Relaxed structures: V11Fe

One point defect at a time was put into V11Fe: V vacancy (site 1 of 5); V vacancy (site 2 of 5); V vacancy (site 4 of 5). The perfect cell has 24 atoms. Its lattice was held, and the atoms relaxed.

V11Fe (C2/m), relaxed in r2SCAN:
{"group": "C2/m", "cell": {"a": 7.26, "b": 12.43, "c": 4.202, "beta": 125.36}, "sites": [["Fe", "2d", 0, 0.5, 0.5], ["V", "2a", 0, 0, 0], ["V", "4g", 0, 0.3313, 0], ["V", "4h", 0, 0.1642, 0.5], ["V", "4i", 0.243, 0.5, 0.2427], ["V", "8j", 0.2463, 0.3368, 0.7462]]}

V11Fe (C2/m), relaxed in PBEsol:
{"group": "C2/m", "cell": {"a": 7.195, "b": 12.373, "c": 4.165, "beta": 125.37}, "sites": [["Fe", "2d", 0, 0.5, 0.5], ["V", "2a", 0, 0, 0], ["V", "4g", 0, 0.3322, 0], ["V", "4h", 0, 0.1646, 0.5], ["V", "4i", 0.2446, 0.5, 0.2444], ["V", "8j", 0.247, 0.3363, 0.747]]}

V11Fe (C2/m), relaxed in r2SCAN+rVV10:
{"group": "C2/m", "cell": {"a": 7.241, "b": 12.409, "c": 4.189, "beta": 125.35}, "sites": [["Fe", "2d", 0, 0.5, 0.5], ["V", "2a", 0, 0, 0], ["V", "4g", 0, 0.3314, 0], ["V", "4h", 0, 0.1643, 0.5], ["V", "4i", 0.2431, 0.5, 0.2429], ["V", "8j", 0.2464, 0.3367, 0.7462]]}

A neutral V vacancy (site 1 of 5) in V11Fe (C2/m), 24-atom cell, relaxed in r2SCAN:
{"group": "C2/m", "cell": {"a": 7.26, "b": 12.43, "c": 7.26, "beta": 109.28}, "sites": [["Fe", "4i", 0.2465, 0.5, 0.2496], ["V", "2d", 0, 0.5, 0.5], ["V", "4g", 0, 0.3303, 0], ["V", "4h", 0, 0.1632, 0.5], ["V", "4i", 0.1134, 0, 0.3608], ["V", "4i", 0.1374, 0.5, 0.8865], ["V", "8j", 0.1236, 0.1545, 0.8806], ["V", "8j", 0.1261, 0.3376, 0.3701], ["V", "8j", 0.2445, 0.3318, 0.7433]]}

A neutral V vacancy (site 1 of 5) in V11Fe (C2/m), 24-atom cell, relaxed in PBEsol:
{"group": "C2/m", "cell": {"a": 7.195, "b": 12.373, "c": 7.195, "beta": 109.26}, "sites": [["Fe", "4i", 0.2455, 0.5, 0.2509], ["V", "2d", 0, 0.5, 0.5], ["V", "4g", 0, 0.3316, 0], ["V", "4h", 0, 0.1627, 0.5], ["V", "4i", 0.1144, 0, 0.3609], ["V", "4i", 0.1369, 0.5, 0.8856], ["V", "8j", 0.1237, 0.1561, 0.8807], ["V", "8j", 0.1257, 0.337, 0.3705], ["V", "8j", 0.2446, 0.3317, 0.7442]]}

A neutral V vacancy (site 1 of 5) in V11Fe (C2/m), 24-atom cell, relaxed in r2SCAN+rVV10:
{"group": "C2/m", "cell": {"a": 7.241, "b": 12.409, "c": 7.241, "beta": 109.3}, "sites": [["Fe", "4i", 0.2464, 0.5, 0.25], ["V", "2d", 0, 0.5, 0.5], ["V", "4g", 0, 0.3304, 0], ["V", "4h", 0, 0.1632, 0.5], ["V", "4i", 0.1134, 0, 0.3606], ["V", "4i", 0.1377, 0.5, 0.8865], ["V", "8j", 0.1233, 0.1545, 0.8808], ["V", "8j", 0.1262, 0.3376, 0.3701], ["V", "8j", 0.2443, 0.3316, 0.7434]]}

A neutral V vacancy (site 2 of 5) in V11Fe (C2/m), 24-atom cell, relaxed in r2SCAN:
23
Lattice="-2.1009 -2.9605 -6.2152 2.1009 2.9605 -6.2152 4.2017 -5.9211 0" pbc="T T T"
V 2.098 -2.821 -10.531
V 4.211 -4.408 -10.448
V -0.055 -1.529 -10.414
V 0.019 -0.002 -8.355
V 2.17 -4.483 -8.286
V 2.086 -1.472 -8.267
V 0.018 -3.022 -8.2
V 4.181 -2.91 -8.232
Fe 2.17 -5.952 -6.215
V 4.186 -4.449 -6.215
V -1.953 -3.057 -6.215
V 1.93 -3.077 -6.215
V 4.181 -1.45 -6.215
V 0.01 -1.335 -6.215
Fe 2.036 -0.042 -6.215
V 0.018 -3.022 -4.23
V 4.181 -2.91 -4.199
V 2.086 -1.472 -4.163
V 2.17 -4.483 -4.144
V 0.019 -0.002 -4.075
V 4.211 -4.408 -1.983
V -0.055 -1.529 -2.017
V 2.098 -2.821 -1.899

A neutral V vacancy (site 2 of 5) in V11Fe (C2/m), 24-atom cell, relaxed in PBEsol:
23
Lattice="-2.0825 -2.9336 -6.1864 2.0825 2.9336 -6.1864 4.1649 -5.8673 0" pbc="T T T"
V 2.076 -2.808 -10.479
V 4.173 -4.372 -10.387
V -0.044 -1.501 -10.351
V 2.14 -4.435 -8.258
V 0.018 0.005 -8.302
V 0.021 -2.978 -8.189
V 4.145 -2.886 -8.198
V 2.072 -1.46 -8.227
Fe 2.143 -5.905 -6.186
V 4.147 -4.408 -6.186
V 1.914 -3.055 -6.186
V -1.935 -3.039 -6.186
V 4.15 -1.448 -6.186
V 0.006 -1.34 -6.186
Fe 2.024 -0.044 -6.186
V 0.021 -2.978 -4.184
V 4.145 -2.886 -4.175
V 2.14 -4.435 -4.115
V 2.072 -1.46 -4.146
V 0.018 0.005 -4.071
V 4.173 -4.372 -1.985
V -0.044 -1.501 -2.021
V 2.076 -2.808 -1.894

A neutral V vacancy (site 2 of 5) in V11Fe (C2/m), 24-atom cell, relaxed in r2SCAN+rVV10:
23
Lattice="-2.0945 -2.9528 -6.2045 2.0945 2.9528 -6.2045 4.189 -5.9057 0" pbc="T T T"
V 2.092 -2.812 -10.516
V 4.198 -4.397 -10.429
V -0.054 -1.526 -10.395
V 2.163 -4.47 -8.273
V 2.081 -1.468 -8.252
V 0.018 -0.003 -8.339
V 0.018 -3.012 -8.188
V 4.169 -2.903 -8.219
Fe 2.161 -5.936 -6.205
V 4.173 -4.438 -6.205
V -1.944 -3.052 -6.205
V 1.922 -3.071 -6.205
V 4.169 -1.448 -6.205
V 0.009 -1.333 -6.205
Fe 2.031 -0.041 -6.205
V 0.018 -3.012 -4.221
V 4.169 -2.903 -4.19
V 2.081 -1.468 -4.157
V 2.163 -4.47 -4.136
V 0.018 -0.003 -4.07
V 4.198 -4.397 -1.98
V -0.054 -1.526 -2.014
V 2.092 -2.812 -1.893

A neutral V vacancy (site 4 of 5) in V11Fe (C2/m), 24-atom cell, relaxed in r2SCAN:
23
Lattice="-2.1009 -2.9605 -6.2152 2.1009 2.9605 -6.2152 4.2017 -5.9211 0" pbc="T T T"
V 4.096 -4.465 -10.4
V -0.098 -1.453 -10.403
V 2.102 -2.881 -10.336
V 2.125 -4.541 -8.327
V 0 -2.961 -8.307
V 4.202 -2.961 -8.263
V 0.056 -0.002 -8.253
V 2.126 -1.481 -8.247
V -2.054 -2.965 -6.261
V 2.054 -2.956 -6.261
Fe 2.101 -5.921 -6.217
V 0.016 -4.499 -6.212
V -0.016 -1.423 -6.212
Fe 2.101 0 -6.181
V 4.173 -4.401 -6.138
V 4.231 -1.52 -6.138
V 2.206 -4.417 -4.185
V 0 -2.961 -4.166
V 2.199 -1.508 -4.188
V -0.001 -0.08 -4.121
V 4.178 -4.34 -2.111
V 2.044 -2.958 -2.037
V -0.025 -1.48 -2.032

A neutral V vacancy (site 4 of 5) in V11Fe (C2/m), 24-atom cell, relaxed in PBEsol:
23
Lattice="-2.0825 -2.9336 -6.1864 2.0825 2.9336 -6.1864 4.1649 -5.8673 0" pbc="T T T"
V 4.072 -4.42 -10.343
V 2.082 -2.868 -10.301
V -0.088 -1.438 -10.346
V 2.103 -4.485 -8.285
V 0 -2.934 -8.265
V 4.165 -2.934 -8.226
V 2.103 -1.471 -8.217
V 0.05 -0.001 -8.21
Fe 2.082 -5.867 -6.188
V 0.015 -4.449 -6.182
V -2.041 -2.936 -6.227
V 2.041 -2.931 -6.227
V -0.015 -1.419 -6.182
Fe 2.082 0 -6.159
V 4.141 -4.364 -6.122
V 4.189 -1.503 -6.122
V 2.175 -4.381 -4.156
V 2.17 -1.495 -4.159
V 0 -2.934 -4.141
V 0 -0.065 -4.115
V 4.144 -4.316 -2.098
V 2.032 -2.933 -2.024
V -0.021 -1.463 -2.031

A neutral V vacancy (site 4 of 5) in V11Fe (C2/m), 24-atom cell, relaxed in r2SCAN+rVV10:
23
Lattice="-2.0945 -2.9528 -6.2045 2.0945 2.9528 -6.2045 4.189 -5.9057 0" pbc="T T T"
V 4.082 -4.455 -10.381
V -0.101 -1.448 -10.385
V 2.095 -2.872 -10.319
V 2.118 -4.529 -8.314
V 0 -2.953 -8.293
V 4.189 -2.953 -8.251
V 2.12 -1.476 -8.233
V 0.056 -0.002 -8.238
V -2.048 -2.957 -6.251
V 2.048 -2.948 -6.251
Fe 2.095 -5.906 -6.207
V 0.016 -4.486 -6.2
V -0.016 -1.42 -6.2
Fe 2.095 0 -6.17
V 4.16 -4.389 -6.127
V 4.218 -1.517 -6.127
V 2.202 -4.403 -4.177
V 0 -2.953 -4.157
V 2.195 -1.505 -4.18
V -0.001 -0.081 -4.115
V 4.166 -4.33 -2.11
V 2.039 -2.951 -2.033
V -0.025 -1.476 -2.029
